Relaxed crystal structures

Na2BeSiO4 (P21/c), relaxed in r2SCAN:
{"group": "P2_1/c", "cell": {"a": 7.023, "b": 4.938, "c": 9.896, "beta": 90.03}, "sites": [["Na", "4e", 0.0015, 0.2097, 0.1102], ["Na", "4e", 0.2642, 0.6837, 0.1397], ["Be", "4e", 0.499, 0.6582, 0.412], ["Si", "4e", 0.278, 0.156, 0.3419], ["O", "4e", 0.0605, 0.2354, 0.3756], ["O", "4e", 0.3143, 0.6635, 0.8787], ["O", "4e", 0.3174, 0.207, 0.1807], ["O", "4e", 0.4385, 0.168, 0.9254]]}

Na2BeSiO4 (Pca21), relaxed in r2SCAN:
{"group": "Pca2_1", "cell": {"a": 9.838, "b": 4.898, "c": 13.816}, "sites": [["Na", "4a", 0.0047, 0.0214, 0], ["Na", "4a", 0.0124, 0.5075, 0.3841], ["Na", "4a", 0.2313, 0.0359, 0.6263], ["Na", "4a", 0.2272, 0.5329, 0.7591], ["Be", "4a", 0.0139, 0.026, 0.2527], ["Be", "4a", 0.2313, 0.5106, 0.5087], ["Si", "4a", 0.0169, 0.5252, 0.1326], ["Si", "4a", 0.2334, 0.0127, 0.8781], ["O", "4a", 0.0118, 0.7984, 0.6532], ["O", "4a", 0.0141, 0.3004, 0.731], ["O", "4a", 0.0853, 0.3793, 0.5454], ["O", "4a", 0.0922, 0.879, 0.8383], ["O", "4a", 0.1704, 0.0991, 0.2872], ["O", "4a", 0.1747, 0.5868, 0.1024], ["O", "4a", 0.1917, 0.2791, 0.9426], ["O", "4a", 0.1909, 0.7819, 0.4439]]}

K2ZnSiO4 (Pca21), relaxed in r2SCAN:
{"group": "Pca2_1", "cell": {"a": 10.862, "b": 5.408, "c": 15.617}, "sites": [["K", "4a", 0.017, 0.0055, 0], ["K", "4a", 0.0153, 0.5059, 0.3761], ["K", "4a", 0.2345, 0.5548, 0.7524], ["K", "4a", 0.239, 0.0517, 0.6209], ["Zn", "4a", 0.0085, 0.5089, 0.1264], ["Zn", "4a", 0.2413, 0.0374, 0.8741], ["Si", "4a", 0.0072, 0.0107, 0.2491], ["Si", "4a", 0.2349, 0.533, 0.5026], ["O", "4a", 0.0127, 0.2824, 0.727], ["O", "4a", 0.0253, 0.8293, 0.6628], ["O", "4a", 0.0835, 0.9159, 0.829], ["O", "4a", 0.1051, 0.4071, 0.5341], ["O", "4a", 0.1497, 0.0732, 0.2766], ["O", "4a", 0.1756, 0.5666, 0.0859], ["O", "4a", 0.2042, 0.8036, 0.4609], ["O", "4a", 0.2036, 0.3516, 0.9304]]}

Li2HgSiO4 (I-42m), relaxed in r2SCAN:
{"group": "I-42m", "cell": {"a": 4.704, "c": 8.008}, "sites": [["Li", "4d", 0, 0.5, 0.25], ["Hg", "2a", 0, 0, 0], ["Si", "2b", 0, 0, 0.5], ["O", "8i", 0.1961, 0.1961, 0.3758]]}

Li2HgSiO4 (Pmn21), relaxed in r2SCAN:
{"group": "Pmn2_1", "cell": {"a": 6.56, "b": 5.311, "c": 5.126}, "sites": [["Li", "4b", 0.2505, 0.3247, 0.995], ["Hg", "2a", 0.5, 0.8031, 0.9935], ["Si", "2a", 0, 0.8129, 0.0036], ["O", "4b", 0.1976, 0.6697, 0.8736], ["O", "2a", 0, 0.1152, 0.9343], ["O", "2a", 0.5, 0.2184, 0.82]]}
